Relaxed point defects in Ag2ZnSiS4 (I-4)

Each is one defect in a periodic cell, named by the atoms that it adds and removes. Nearby atoms may have rearranged, and its site needn't be the most stable one. Unless it was free, the lattice is the bulk crystal's, which may come from another functional.

One S vacancy (Ag12S23Si6Zn6, charge +2), loosely relaxed in r2SCAN:
47
Lattice="-8.5583 2.8528 -5.1046 -2.8528 8.5583 5.1046 2.8528 8.5583 -5.1046" pbc="T T T"
Si -2.893 11.387 -7.661
Ag -5.748 8.544 -7.609
S -7.236 12.516 -6.516
S -7.241 6.884 -6.376
S -4.064 10.104 -6.396
Zn -5.981 10.892 -5.544
Ag -2.769 8.152 -5.256
Zn 0.004 11.353 -5.106
Zn -5.854 5.681 -4.96
Ag -8.547 8.621 -5.046
S -1.186 9.718 -3.924
S -4.587 7.25 -3.757
S 1.185 7.188 -3.78
S -6.901 15.565 -3.825
S -6.976 4.153 -3.662
S -6.881 9.993 -3.68
Si -0.028 8.494 -2.613
Ag -8.615 5.82 -2.535
Si -5.699 8.614 -2.541
Ag -8.618 11.505 -2.519
Ag -2.926 5.702 -2.447
Ag -2.411 11.103 -2.26
Si -6.068 14.818 -2.08
S -4.134 15.335 -1.59
S -10.066 9.697 -1.365
S -4.357 9.785 -1.351
S -1.349 13.134 -1.368
S -1.273 1.695 -1.297
S -4.401 3.911 -1.313
S -7.018 7.439 -1.324
S -1.341 7.393 -1.344
S -7.038 13.209 -1.215
Ag -5.254 5.977 -0.409
Ag -0.058 11.346 -0.118
Zn -8.561 8.6 -0.002
Zn -2.834 8.6 0.001
Ag -11.376 11.357 -0.025
Ag -5.655 11.418 0.05
Zn -2.825 14.192 0.083
S -1.744 4.377 1.302
S -7.438 10.14 1.275
S -3.999 7.109 1.375
S -1.694 10.135 1.356
S -4.036 12.768 1.403
Ag -5.647 8.799 2.432
Si -2.853 5.72 2.522
Si -2.85 11.443 2.592

One S vacancy (Ag12S23Si6Zn6, charge -2), loosely relaxed in r2SCAN:
47
Lattice="-8.5583 2.8528 -5.1046 -2.8528 8.5583 5.1046 2.8528 8.5583 -5.1046" pbc="T T T"
Ag -5.919 8.495 -7.763
Ag -5.617 14.102 -7.385
S -4.155 10.108 -6.734
S -7.266 6.823 -6.401
S -7.118 12.399 -6.234
Zn -5.577 5.693 -5.186
Ag -2.901 8.832 -4.89
Zn -5.1 11.217 -4.83
Ag -3.993 13.43 -4.234
S -6.759 4.2 -3.809
S 1.176 7.322 -3.807
S -6.798 9.798 -3.778
S -6.936 15.785 -3.814
S -4.539 7.223 -3.732
S -1.014 10.008 -3.617
Ag -3.264 11.126 -3.041
Si -5.48 14.563 -2.717
Si -5.625 2.809 -2.609
Ag -8.384 11.515 -2.636
Ag -2.82 16.997 -2.622
Ag -2.913 5.6 -2.523
Si -5.758 8.468 -2.478
Si 0.092 8.602 -2.467
S -10.057 9.788 -1.46
S -6.894 13.286 -1.528
S -1.36 1.717 -1.412
S -1.327 7.409 -1.382
S -1.385 13.151 -1.43
S -4.484 4.021 -1.258
S -4.429 9.657 -1.272
S -6.971 7.289 -1.188
S -4.446 15.703 -1.139
Zn -8.557 8.61 -0.078
Ag 0.073 11.479 -0.145
Ag -5.679 11.601 -0.136
Zn -2.852 14.388 -0.089
Zn -2.845 2.926 -0.026
Ag -0.045 5.737 0.03
Zn -2.859 8.524 0.028
Ag -11.345 11.481 -0.049
S -4.048 6.907 1.186
S -7.278 10.136 1.22
S -1.682 10.124 1.285
S -3.95 12.806 1.309
S -1.633 4.335 1.413
Si -2.864 5.726 2.493
Si -2.85 11.422 2.511

One S vacancy (Ag12S23Si6Zn6, charge +1, atomic moments summing to 0.6 μB), loosely relaxed in r2SCAN:
47
Lattice="-8.5583 2.8528 -5.1046 -2.8528 8.5583 5.1046 2.8528 8.5583 -5.1046" pbc="T T T"
Ag -5.637 8.455 -7.673
Si -2.899 11.412 -7.668
Ag -5.755 14.386 -7.59
S -7.235 12.505 -6.5
S -7.246 6.866 -6.393
S -4.054 10.137 -6.395
Zn -5.974 10.886 -5.536
Ag -2.694 8.21 -5.228
Ag -8.54 8.6 -5.076
Zn 0.025 11.366 -5.112
Zn -5.75 17.17 -5.072
Ag -8.55 19.901 -5.117
Zn -5.811 5.638 -5.003
S -1.146 9.733 -3.902
S -6.832 15.496 -3.917
S -6.99 4.176 -3.663
S 1.197 7.142 -3.744
S -4.595 7.246 -3.745
S -6.889 9.969 -3.691
Si -0.002 8.48 -2.606
Ag -2.916 5.707 -2.486
Si -5.703 8.596 -2.541
Ag -8.586 11.56 -2.503
Ag -2.403 11.106 -2.234
Si -6.242 15.054 -1.907
S -4.11 15.163 -1.71
S -10.05 9.729 -1.394
S -4.366 9.785 -1.353
S -1.315 13.14 -1.359
S -1.297 1.677 -1.33
S -4.392 3.926 -1.314
S -1.343 7.395 -1.344
S -7.027 7.464 -1.296
S -7.058 13.191 -1.249
Ag -5.265 5.985 -0.398
Ag -0.049 11.354 -0.088
Zn -2.852 8.595 -0.001
Ag -5.677 11.459 0.01
Zn -2.872 14.231 0.03
S -1.725 4.377 1.31
S -1.711 10.13 1.334
S -7.437 10.161 1.281
S -3.996 7.114 1.381
S -4.031 12.764 1.383
Si -2.843 5.73 2.52
Ag -5.785 8.706 2.577
Si -2.858 11.436 2.575

One S vacancy (Ag12S23Si6Zn6, charge -1, atomic moments summing to 0.6 μB), relaxed in r2SCAN:
47
Lattice="-8.5583 2.8528 -5.1046 -2.8528 8.5583 5.1046 2.8528 8.5583 -5.1046" pbc="T T T"
Ag -5.797 8.489 -7.762
Ag -5.642 14.177 -7.452
S -4.179 10.152 -6.616
S -7.225 6.835 -6.424
S -7.136 12.448 -6.279
Zn -5.574 5.688 -5.195
Ag -8.535 2.941 -5.128
Ag -8.559 8.582 -5.086
Ag -2.852 8.756 -4.951
Zn -5.315 11.345 -4.903
Ag -3.883 13.522 -4.43
S -6.778 4.211 -3.799
S 1.184 7.285 -3.788
S -6.785 9.824 -3.765
S -6.839 15.703 -3.836
S -4.509 7.206 -3.742
S -1.048 9.978 -3.651
Ag -3.319 11.202 -3.086
Si -5.492 14.416 -2.715
Si -5.668 2.849 -2.56
Ag -8.47 11.46 -2.633
Ag -2.936 5.577 -2.456
Si -5.71 8.48 -2.497
Si 0.071 8.574 -2.482
S -1.387 13.099 -1.459
S -6.888 13.189 -1.53
S -1.365 1.743 -1.391
S -1.322 7.399 -1.36
S -10.085 9.777 -1.407
S -4.388 9.693 -1.317
S -4.56 4.057 -1.16
S -6.96 7.332 -1.201
S -4.401 15.59 -1.241
Zn -8.525 8.653 -0.054
Ag -5.659 11.546 -0.07
Ag 0.048 11.484 -0.118
Zn -2.812 14.338 -0.085
Zn -2.848 2.938 -0.003
Zn -2.856 8.531 0.026
S -4.049 6.911 1.194
S -1.695 10.124 1.297
S -7.3 10.16 1.313
S -3.963 12.823 1.335
S -1.628 4.359 1.403
Si -2.869 5.723 2.508
Ag -5.631 8.469 2.507
Si -2.849 11.435 2.522

One Ag vacancy (Ag11S24Si6Zn6, charge -1), relaxed in r2SCAN:
47
Lattice="-8.5583 2.8528 -5.1046 -2.8528 8.5583 5.1046 2.8528 8.5583 -5.1046" pbc="T T T"
Ag -5.67 11.457 -10.126
Ag -5.702 8.554 -7.662
S -4.166 10.249 -6.469
S -7.192 12.607 -6.546
S -7.228 6.862 -6.426
Zn -5.727 11.449 -5.192
Ag -8.521 14.233 -5.158
Zn -5.735 5.678 -5.051
Ag -2.849 8.569 -5.11
Ag -8.591 8.542 -5.031
Zn 0.045 11.442 -5.03
S -4.542 7.244 -3.776
S 1.14 7.219 -3.764
S -6.821 9.906 -3.804
S -1.146 9.86 -3.773
S -4.557 12.94 -3.793
S -6.843 15.597 -3.799
S -6.878 4.227 -3.667
Si -5.699 2.86 -2.582
Si -5.717 8.558 -2.553
Ag -8.553 11.374 -2.559
Ag -2.824 11.426 -2.575
Si -5.714 14.259 -2.578
Ag -2.892 5.687 -2.532
Si 0.013 8.558 -2.526
S -7.075 7.368 -1.471
S -4.361 9.726 -1.361
S -7.049 13.12 -1.352
S -1.318 1.705 -1.32
S -4.367 3.969 -1.306
S -1.338 7.387 -1.339
S -10.117 9.732 -1.321
S -1.335 13.124 -1.339
S -4.39 15.406 -1.346
Ag -5.736 5.753 -0.069
Zn -8.519 8.532 -0.091
Zn -2.858 8.559 0
Ag -5.714 11.413 -0.007
Zn -2.863 14.262 0.001
S -4.02 7.033 1.333
S -7.403 10.06 1.323
S -1.691 10.093 1.338
S -4.006 12.73 1.347
S -1.65 4.337 1.454
Si -2.844 5.695 2.53
Ag -5.702 8.569 2.558
Si -2.846 11.409 2.566

One Si vacancy (Ag12S24Si5Zn6, charge -4), relaxed in r2SCAN:
47
Lattice="-8.5583 2.8528 -5.1046 -2.8528 8.5583 5.1046 2.8528 8.5583 -5.1046" pbc="T T T"
Ag -5.694 11.391 -10.184
Ag -5.658 8.345 -7.938
Si -2.854 11.353 -7.643
Ag -5.793 14.294 -7.378
S -4.143 10.139 -6.484
S -7.269 6.83 -6.4
S -7.254 12.493 -6.284
Zn -5.727 5.494 -5.1
Ag -2.77 8.408 -5.133
Zn -5.458 11.382 -5.026
Ag -3.009 14.145 -5.035
Ag -8.507 14.45 -5.016
Zn -5.895 17.153 -5.044
S -4.625 7.217 -3.771
S -6.841 9.862 -3.788
S -6.739 15.577 -3.792
S -1.076 9.86 -3.744
S -4.579 12.869 -3.686
S -6.96 4.18 -3.601
S 1.226 7.207 -3.646
Ag -2.868 11.37 -2.891
Ag -2.845 5.703 -2.727
Si -5.733 8.546 -2.54
Si 0.059 8.559 -2.486
Ag -8.429 11.488 -2.322
Ag -2.898 17.11 -2.277
S -10.096 9.794 -1.472
S -1.31 1.706 -1.368
S -4.352 4.003 -1.372
S -1.364 7.409 -1.366
S -1.33 13.138 -1.408
S -7.085 13.237 -1.361
S -4.336 15.397 -1.381
S -7.048 7.468 -1.277
S -4.411 9.726 -1.334
Ag -5.802 11.578 -0.119
Zn -2.837 14.461 -0.101
Zn -2.849 2.852 -0.017
Ag -0.001 5.741 -0.009
Zn -2.895 8.596 -0.01
S -4.024 7.003 1.237
S -1.681 4.365 1.345
S -7.403 10.122 1.304
S -1.706 10.111 1.301
S -3.942 12.756 1.266
Si -2.887 5.726 2.499
Si -2.842 11.445 2.511

One Si vacancy (Ag12S24Si5Zn6, charge -3, atomic moments summing to 0.7 μB), relaxed in r2SCAN:
47
Lattice="-8.5583 2.8528 -5.1046 -2.8528 8.5583 5.1046 2.8528 8.5583 -5.1046" pbc="T T T"
Ag -5.702 11.401 -10.199
Ag -5.572 8.375 -7.863
Si -2.87 11.366 -7.638
Ag -5.774 14.299 -7.433
S -7.242 6.841 -6.423
S -4.161 10.164 -6.448
S -7.261 12.512 -6.316
Zn -5.717 5.512 -5.122
Ag -2.782 8.422 -5.118
Ag -8.542 8.58 -5.113
Ag -2.983 14.181 -5.074
Zn -5.536 11.425 -5.023
Zn -5.844 17.113 -5.025
S -4.623 7.217 -3.776
S -6.855 9.887 -3.769
S -1.089 9.856 -3.754
S -6.792 15.498 -3.85
S 1.236 7.195 -3.653
S -4.521 12.884 -3.712
S -6.953 4.183 -3.625
Ag -2.851 5.687 -2.716
Ag -2.863 11.381 -2.735
Si -5.726 8.558 -2.551
Si 0.052 8.544 -2.506
Ag -8.502 11.527 -2.339
Ag -2.896 17.12 -2.314
S -1.305 1.714 -1.37
S -4.362 3.999 -1.363
S -1.356 7.392 -1.37
S -10.085 9.757 -1.422
S -1.358 13.149 -1.408
S -4.353 15.421 -1.4
S -7.036 7.464 -1.287
S -4.392 9.718 -1.327
S -7.06 13.197 -1.349
Ag -5.793 11.535 -0.095
Zn -2.869 14.469 -0.092
Zn -2.846 2.851 -0.017
Zn -2.868 8.571 0
Ag -0.024 11.575 0.014
S -1.682 4.367 1.343
S -4.019 7.013 1.266
S -7.419 10.109 1.319
S -1.696 10.101 1.309
S -3.942 12.751 1.255
Si -2.871 5.727 2.506
Si -2.836 11.449 2.51

One interstitial S atom (Ag12S25Si6Zn6, charge -2), loosely relaxed in r2SCAN:
49
Lattice="-8.5583 2.8528 -5.1046 -2.8528 8.5583 5.1046 2.8528 8.5583 -5.1046" pbc="T T T"
Ag -5.817 14.27 -7.723
Ag -5.721 8.418 -7.629
S -4.314 10.144 -6.561
S -7.136 6.731 -6.412
S -7.144 12.474 -6.442
S -2.188 12.015 -5.375
Ag -8.547 2.946 -5.082
Ag -8.32 8.462 -5.061
Ag -2.816 8.685 -5.087
Zn -5.593 11.354 -5.095
Zn -5.822 17.003 -5.015
Zn -5.703 5.592 -4.943
S -4.669 7.4 -3.862
S -0.857 9.706 -3.86
S 1.286 7.101 -3.807
S -6.978 15.437 -3.778
S -6.895 9.988 -3.675
S -4.614 12.966 -3.69
S -6.878 4.148 -3.613
S -3.638 4.048 -2.858
Ag -2.794 11.089 -2.881
Si 0.137 8.442 -2.591
Si -5.756 8.614 -2.533
Si -5.783 14.214 -2.494
Ag -2.836 17.146 -2.506
Ag -8.573 11.367 -2.352
Si -5.536 2.948 -2.349
Ag -2.963 6.296 -2.337
S -1.331 13.043 -1.587
S -1.246 1.766 -1.405
S -7.081 7.419 -1.35
S -10.132 9.631 -1.301
S -4.339 9.718 -1.346
S -4.431 15.392 -1.305
S -1.129 7.36 -1.226
S -7.04 13.065 -1.224
Zn -2.79 3.471 -0.736
Ag -0.042 11.367 -0.233
Zn -2.715 14.267 -0.163
Ag -5.642 5.843 -0.095
Zn -2.757 8.58 -0.034
Ag -5.758 11.189 0.106
S -3.654 12.615 1.106
S -1.678 4.404 1.178
S -3.958 7.106 1.318
S -1.51 9.969 1.339
S -7.553 9.875 1.457
Si -2.815 5.689 2.441
Si -2.694 11.361 2.447

One interstitial S atom (Ag12S25Si6Zn6, charge -1, atomic moments summing to 0.7 μB), loosely relaxed in r2SCAN:
49
Lattice="-8.5583 2.8528 -5.1046 -2.8528 8.5583 5.1046 2.8528 8.5583 -5.1046" pbc="T T T"
Ag -5.787 14.248 -7.71
Ag -5.765 8.439 -7.647
Si -2.706 11.455 -7.472
S -4.277 10.117 -6.557
S -7.155 12.488 -6.453
S -7.159 6.727 -6.415
S -2.174 12.132 -5.44
Ag -8.463 2.891 -5.057
Ag -8.359 8.503 -5.116
Ag -2.797 8.666 -5.057
Zn -5.61 11.342 -5.128
Zn -5.704 5.591 -4.988
Zn -5.817 16.995 -5.029
S -4.709 7.418 -3.895
S -0.88 9.779 -3.872
S 1.257 7.135 -3.826
S -6.918 10.004 -3.707
S -4.624 12.964 -3.72
S -6.966 15.452 -3.743
S -6.832 4.151 -3.608
Ag -2.872 11.121 -3.007
S -3.574 3.99 -2.667
Si 0.123 8.476 -2.605
Ag -2.947 6.343 -2.532
Si -5.778 8.645 -2.548
Si -5.78 14.203 -2.477
Ag -2.847 17.067 -2.548
Ag -8.577 11.394 -2.363
S -1.343 13.03 -1.584
S -1.212 1.652 -1.409
S -7.099 7.439 -1.378
S -1.173 7.383 -1.288
S -10.114 9.621 -1.314
S -4.376 9.765 -1.348
S -4.432 15.384 -1.293
S -7.001 13.03 -1.185
Zn -2.736 3.199 -0.505
Ag -0.022 11.395 -0.2
Zn -2.719 14.26 -0.171
Zn -2.781 8.601 -0.068
Ag -5.71 5.945 -0.022
Ag -5.677 11.257 0.301
S -1.643 4.396 1.206
S -3.687 12.639 1.165
S -3.927 7.094 1.302
S -1.521 9.979 1.316
S -7.519 9.888 1.419
Si -2.815 5.674 2.452
Si -2.704 11.326 2.465

One interstitial Ag atom (Ag13S24Si6Zn6, charge +1), relaxed in r2SCAN:
49
Lattice="-8.5583 2.8528 -5.1046 -2.8528 8.5583 5.1046 2.8528 8.5583 -5.1046" pbc="T T T"
Ag -4.397 8.527 -7.555
Ag -7.128 8.585 -7.489
S -7.293 12.61 -6.486
S -4.1 10.465 -6.283
S -7.439 6.63 -6.236
Zn -5.621 5.662 -5.103
Ag -2.799 8.529 -5.093
Zn -5.863 11.463 -5.085
Ag -2.907 14.239 -5.13
S 1.032 7.437 -3.956
S -6.819 15.369 -3.995
S -6.834 4.197 -3.77
S -4.557 7.253 -3.816
S -6.905 9.855 -3.806
S -1.252 9.995 -3.774
S -4.536 12.852 -3.782
Si -5.658 2.926 -2.551
Ag -8.567 5.685 -2.581
Ag -2.818 5.761 -2.625
Si -5.729 8.548 -2.587
Si -0.099 8.663 -2.602
Ag -8.612 11.322 -2.552
Si -5.711 14.158 -2.612
Si -0.046 14.242 -2.559
Ag -2.944 17.02 -2.615
Ag -2.913 11.408 -2.47
S -1.488 1.597 -1.374
S -4.321 4.107 -1.398
S -7.046 7.382 -1.391
S -1.376 7.46 -1.386
S -7.077 13.05 -1.41
S -4.453 15.363 -1.376
S -10.14 9.682 -1.322
S -4.434 9.69 -1.336
S -1.372 13.107 -1.332
Zn -8.546 8.563 -0.075
Ag -11.325 11.506 -0.064
Zn -2.898 2.888 -0.035
Ag -0.16 5.787 0.048
Zn -2.935 8.53 0.004
Ag -0.208 11.323 -0.027
Ag -5.754 11.406 -0.009
Zn -2.908 14.241 -0.046
S -4.054 6.982 1.317
S -7.445 10.079 1.342
S -4.025 12.696 1.323
S -1.738 4.348 1.36
S -1.776 10.004 1.383
Si -2.982 11.294 2.564

One interstitial Zn atom (Ag12S24Si6Zn7, charge +2), relaxed in r2SCAN:
49
Lattice="-8.5583 2.8528 -5.1046 -2.8528 8.5583 5.1046 2.8528 8.5583 -5.1046" pbc="T T T"
Ag -5.678 8.517 -7.702
Si -2.964 11.405 -7.651
Ag -5.689 14.217 -7.65
S -7.199 6.888 -6.414
S -4.24 10.256 -6.445
S -7.229 12.587 -6.432
Zn -5.694 5.731 -5.089
Ag -8.527 8.578 -5.088
Ag -2.909 8.614 -5.096
Zn -5.728 11.438 -5.088
Ag -8.546 14.305 -5.098
Ag -2.859 14.337 -4.997
Ag -8.559 19.864 -5.039
Zn -0.008 11.415 -4.911
S -6.872 4.167 -3.82
S -4.495 7.187 -3.762
S -6.798 9.847 -3.775
S -1.165 9.84 -3.761
S -4.515 12.926 -3.76
S -6.811 15.616 -3.807
S 1.148 7.198 -3.738
Zn -2.837 2.896 -2.866
Ag -2.672 5.822 -2.645
Si -5.646 8.521 -2.571
Si -5.671 14.284 -2.597
Si 0.024 8.558 -2.53
Ag -8.448 11.357 -2.527
Ag -2.82 11.4 -2.549
Ag -2.735 16.856 -2.511
S -1.348 1.741 -1.389
S -4.355 3.979 -1.384
S -6.977 7.347 -1.386
S -1.312 13.12 -1.359
S -7.051 13.194 -1.387
S -1.282 7.418 -1.3
S -10.044 9.729 -1.346
S -4.334 9.688 -1.339
S -4.425 15.458 -1.31
Ag -6.065 11.19 -0.453
Zn -8.54 8.463 -0.14
Zn -2.805 14.37 -0.116
Zn -2.783 8.6 0.014
S -3.904 7.005 1.281
S -3.931 12.643 1.265
S -1.632 4.378 1.357
S -7.42 10.044 1.41
S -1.595 10.055 1.379
Si -2.803 5.696 2.556
Si -2.71 11.402 2.556

One interstitial Zn atom (Ag12S24Si6Zn7, charge +1, atomic moments summing to 0.6 μB), relaxed in r2SCAN:
49
Lattice="-8.5583 2.8528 -5.1046 -2.8528 8.5583 5.1046 2.8528 8.5583 -5.1046" pbc="T T T"
Ag -5.701 8.505 -7.693
Si -2.996 11.337 -7.612
Ag -5.704 14.24 -7.645
S -7.14 6.857 -6.366
S -4.28 10.202 -6.392
S -7.227 12.579 -6.423
Zn -5.794 17.006 -5.192
Ag -2.89 8.545 -5.085
Ag -8.51 8.588 -5.134
Zn -5.729 11.436 -5.063
Zn -5.664 5.688 -5.018
Zn 0.001 11.411 -4.965
Ag -2.861 14.301 -5.048
S -6.881 4.15 -3.759
S 1.233 7.271 -3.769
S -6.811 9.84 -3.757
S -1.143 9.836 -3.776
S -6.88 15.538 -3.792
S -4.493 7.172 -3.697
S -4.531 12.926 -3.744
Zn -2.858 3.032 -2.956
Ag -2.662 5.697 -2.653
Ag -2.824 11.386 -2.572
Si -5.681 14.274 -2.568
Si -5.663 8.52 -2.537
Si 0.047 8.556 -2.55
Ag -8.42 11.357 -2.467
S -1.319 1.811 -1.424
S -1.285 7.402 -1.35
S -10.081 9.728 -1.363
S -1.298 13.122 -1.42
S -4.467 3.917 -1.269
S -7.017 7.377 -1.347
S -4.336 9.696 -1.333
S -7.019 13.172 -1.328
S -4.375 15.456 -1.345
Ag -6.036 11.169 -0.35
Zn -2.714 14.406 -0.119
Zn -2.775 8.586 -0.001
Ag -0.052 11.427 -0.04
S -3.695 12.742 1.223
S -1.632 4.395 1.312
S -3.947 7.04 1.275
S -7.575 9.936 1.418
S -1.566 10.013 1.395
Si -2.813 5.713 2.502
Ag -5.635 8.485 2.534
Si -2.641 11.44 2.527
Ag -2.854 8.598 5.043

One interstitial Si atom (Ag12S24Si7Zn6, charge +4), loosely relaxed in r2SCAN:
49
Lattice="-8.5583 2.8528 -5.1046 -2.8528 8.5583 5.1046 2.8528 8.5583 -5.1046" pbc="T T T"
Ag -5.602 8.607 -7.599
Si -2.885 11.431 -7.635
Ag -5.782 14.237 -7.632
S -7.287 6.938 -6.568
S -4.262 10.396 -6.407
S -7.301 12.593 -6.411
Zn -5.948 5.762 -5.131
Ag -8.487 8.722 -5.12
Zn -5.73 11.581 -5.068
Zn -5.769 17.04 -5.121
Ag -2.904 8.919 -4.999
Ag -8.528 14.287 -5.036
Si -2.542 5.29 -4.602
S -4.732 7.433 -4.009
S -1.057 9.914 -3.791
S -6.863 4.202 -3.747
S 1.284 7.266 -3.699
S -6.875 10.043 -3.725
S -4.44 12.998 -3.698
S -6.865 15.542 -3.632
Ag -8.823 11.168 -2.747
Si 0.003 8.548 -2.556
Si -5.799 8.635 -2.56
Ag -2.822 11.343 -2.562
Ag -3.436 5.969 -2.461
Si -5.669 14.23 -2.53
S -1.385 7.315 -1.481
S -1.244 13.021 -1.456
S -1.352 1.733 -1.373
S -7.065 7.398 -1.379
S -4.318 9.66 -1.426
S -4.314 3.969 -1.342
S -10.159 9.693 -1.235
S -6.851 13.102 -1.018
S -4.519 15.294 -0.926
Ag -5.665 5.735 -0.183
Zn -2.395 14.401 -0.12
Ag -0.016 0.112 0.002
Zn -2.825 8.481 -0.04
Zn -2.743 2.917 0.063
Ag -5.821 10.788 0.138
S -3.754 12.466 0.804
S -1.558 4.455 1.289
S -3.995 6.98 1.304
S -1.686 10.051 1.305
S -7.547 9.886 1.525
Ag -5.498 8.669 2.307
Si -2.779 5.69 2.513
Si -2.83 11.335 2.55

One interstitial Si atom (Ag12S24Si7Zn6, charge +2), loosely relaxed in r2SCAN:
49
Lattice="-8.5583 2.8528 -5.1046 -2.8528 8.5583 5.1046 2.8528 8.5583 -5.1046" pbc="T T T"
Ag -5.76 9.901 -7.884
Ag -5.771 14.288 -7.638
S -7.113 6.694 -6.538
S -7.289 12.569 -6.474
S -4.065 10.287 -6.291
Ag -8.457 8.479 -5.249
Ag -2.79 8.439 -5.054
Zn -5.795 11.388 -5.069
Zn -0.027 11.429 -5.088
Ag -2.843 14.239 -5.102
Zn -5.598 5.574 -5.005
S 0.863 7.53 -4.082
S -4.582 7.218 -3.778
S -6.913 9.825 -3.789
S -4.603 12.929 -3.811
S -6.871 4.168 -3.692
S -1.317 10.024 -3.747
S -6.834 15.477 -3.694
Si -8.986 16.06 -3.342
Ag -2.832 5.739 -2.598
Si -5.755 8.516 -2.552
Si -0.164 8.672 -2.599
Ag -3.054 11.414 -2.557
Ag -2.909 17.022 -2.551
Si -5.653 2.872 -2.506
Ag -8.607 11.286 -2.531
Si -5.709 14.088 -2.44
S -1.336 13.001 -1.455
S -1.379 1.67 -1.352
S -4.319 4.054 -1.362
S -1.312 7.375 -1.373
S -7.068 7.356 -1.324
S -10.148 9.64 -1.303
S -4.422 9.647 -1.329
S -7.057 12.931 -1.297
S -4.408 15.307 -1.31
Zn -2.902 8.443 -0.064
Ag -11.282 11.517 -0.102
Zn -2.815 14.141 -0.068
Zn -8.537 8.6 -0.046
Ag -0.079 11.323 0.029
Ag -5.673 11.305 0.098
S -1.648 4.397 1.258
S -4.03 7.001 1.349
S -1.73 9.955 1.322
S -3.969 12.704 1.34
S -7.432 10.031 1.399
Si -2.853 5.651 2.49
Si -2.915 11.28 2.498

One interstitial Si atom (Ag12S24Si7Zn6, charge +3, atomic moments summing to 0.7 μB), loosely relaxed in r2SCAN:
49
Lattice="-8.5583 2.8528 -5.1046 -2.8528 8.5583 5.1046 2.8528 8.5583 -5.1046" pbc="T T T"
Ag -5.61 8.594 -7.58
Si -2.887 11.437 -7.612
Ag -5.78 14.224 -7.644
S -7.285 6.935 -6.542
S -4.252 10.369 -6.4
S -7.302 12.585 -6.416
Zn -5.935 5.765 -5.105
Ag -8.471 8.724 -5.107
Zn -5.739 11.54 -5.085
Zn -5.768 17.029 -5.11
Ag -2.893 8.818 -5.037
Si -2.541 5.267 -4.597
S -4.754 7.427 -3.962
S -6.866 4.187 -3.75
S -1.057 9.893 -3.826
S 1.276 7.253 -3.71
S -6.892 10.06 -3.693
S -4.47 12.982 -3.739
S -6.876 15.53 -3.644
Ag -2.844 11.306 -2.653
Si 0.005 8.55 -2.572
Ag -8.808 11.17 -2.643
Si -5.679 14.206 -2.558
Si -5.811 8.635 -2.544
Ag -3.335 5.989 -2.427
S -1.279 13.025 -1.52
S -1.347 1.764 -1.375
S -1.368 7.344 -1.449
S -7.082 7.405 -1.366
S -4.328 9.662 -1.403
S -4.352 4.004 -1.323
S -10.184 9.669 -1.203
S -6.867 13.1 -1.047
S -4.509 15.248 -0.973
Ag -5.663 5.778 -0.099
Zn -2.389 14.377 -0.125
Ag -0.033 0.118 -0.002
Zn -2.784 2.937 0.046
Zn -2.784 8.536 -0.023
Ag 0.003 11.484 -0.005
Ag -5.844 10.846 0.124
S -3.708 12.444 0.777
S -1.572 4.455 1.277
S -3.964 7.022 1.309
S -1.62 10.057 1.345
S -7.549 9.897 1.529
Ag -5.489 8.701 2.304
Si -2.779 5.693 2.503
Si -2.813 11.348 2.538

One interstitial Si atom (Ag12S24Si7Zn6, charge +1, atomic moments summing to 0.6 μB), loosely relaxed in r2SCAN:
49
Lattice="-8.5583 2.8528 -5.1046 -2.8528 8.5583 5.1046 2.8528 8.5583 -5.1046" pbc="T T T"
Ag -5.719 9.842 -7.803
Ag -5.768 14.284 -7.661
S -7.173 6.671 -6.521
S -7.292 12.591 -6.472
S -4.007 10.394 -6.23
Ag -2.772 8.448 -5.112
Zn -5.806 11.423 -5.071
Zn -0.033 11.428 -5.098
Ag -2.855 14.218 -5.13
Zn -5.723 17.11 -5.092
Zn -5.591 5.608 -5.044
S 0.871 7.551 -4.072
S -4.576 7.246 -3.802
S -6.917 9.833 -3.803
S -1.323 10.036 -3.751
S -4.571 12.91 -3.793
S -6.847 4.189 -3.719
S -6.805 15.426 -3.743
Si -9.022 16.092 -3.282
Ag -2.799 5.774 -2.642
Si -5.763 8.52 -2.565
Si -0.146 8.69 -2.611
Si -5.638 2.907 -2.506
Ag -8.596 11.292 -2.528
Ag -3.042 11.399 -2.539
Si -5.683 14.119 -2.466
Ag -2.937 17.013 -2.506
S -1.334 13.015 -1.488
S -4.27 4.093 -1.4
S -1.313 7.4 -1.385
S -1.395 1.632 -1.328
S -7.075 7.365 -1.334
S -10.131 9.628 -1.317
S -4.438 9.644 -1.333
S -7.047 12.958 -1.325
S -4.367 15.259 -1.266
Ag 0.091 5.636 -0.167
Zn -2.924 8.438 -0.066
Ag -11.276 11.465 -0.059
Ag -0.149 11.318 0.022
Zn -2.734 14.095 0.029
Ag -5.716 11.304 0.07
S -1.655 4.406 1.242
S -4.055 6.997 1.335
S -1.772 9.9 1.342
S -4 12.657 1.338
S -7.445 10.036 1.404
Si -2.863 5.659 2.478
Si -2.933 11.242 2.508

S in place of one Ag atom (Ag11S25Si6Zn6, charge +1), loosely relaxed in r2SCAN:
48
Lattice="-8.5583 2.8528 -5.1046 -2.8528 8.5583 5.1046 2.8528 8.5583 -5.1046" pbc="T T T"
Ag -5.64 11.413 -10.13
S -6.412 14.017 -7.817
Ag -5.723 8.463 -7.657
S -4.21 10.263 -6.559
S -7.392 12.719 -6.527
S -7.242 6.856 -6.376
Ag -2.924 8.554 -5.243
Zn -0.079 11.235 -5.238
Zn -5.655 5.727 -5.063
Zn -5.501 11.407 -5.052
Ag -8.611 8.454 -4.959
Ag -8.614 14.4 -4.886
S -6.804 9.927 -3.851
S -6.766 4.165 -3.766
S 1.154 7.244 -3.756
S -4.48 7.262 -3.759
S -1.272 9.854 -3.814
S -4.484 13.025 -3.815
S -6.774 15.638 -3.789
Si -0.109 8.522 -2.659
Si -5.636 2.832 -2.604
Si -5.649 8.611 -2.577
Ag -8.492 11.387 -2.57
Ag -2.863 11.489 -2.561
Si -5.679 14.283 -2.559
Ag -2.859 5.742 -2.479
Si -0.026 14.304 -2.405
S -7.019 7.449 -1.499
S -4.329 9.776 -1.359
S -7.015 13.134 -1.366
S -1.288 1.623 -1.337
S -4.374 3.99 -1.321
S -1.255 7.42 -1.254
S -10.041 9.719 -1.301
S -1.362 13.12 -1.273
S -4.343 15.415 -1.333
Ag -5.718 5.822 -0.144
Zn -8.42 8.557 -0.045
Zn -2.85 8.615 -0.007
Ag -5.686 11.458 -0.014
Zn -2.903 14.258 0.072
S -3.907 6.935 1.275
S -7.297 10.047 1.348
S -1.83 4.217 1.449
S -1.688 10.073 1.388
S -4.021 12.736 1.413
Ag -5.621 8.46 2.514
Si -2.846 11.406 2.594
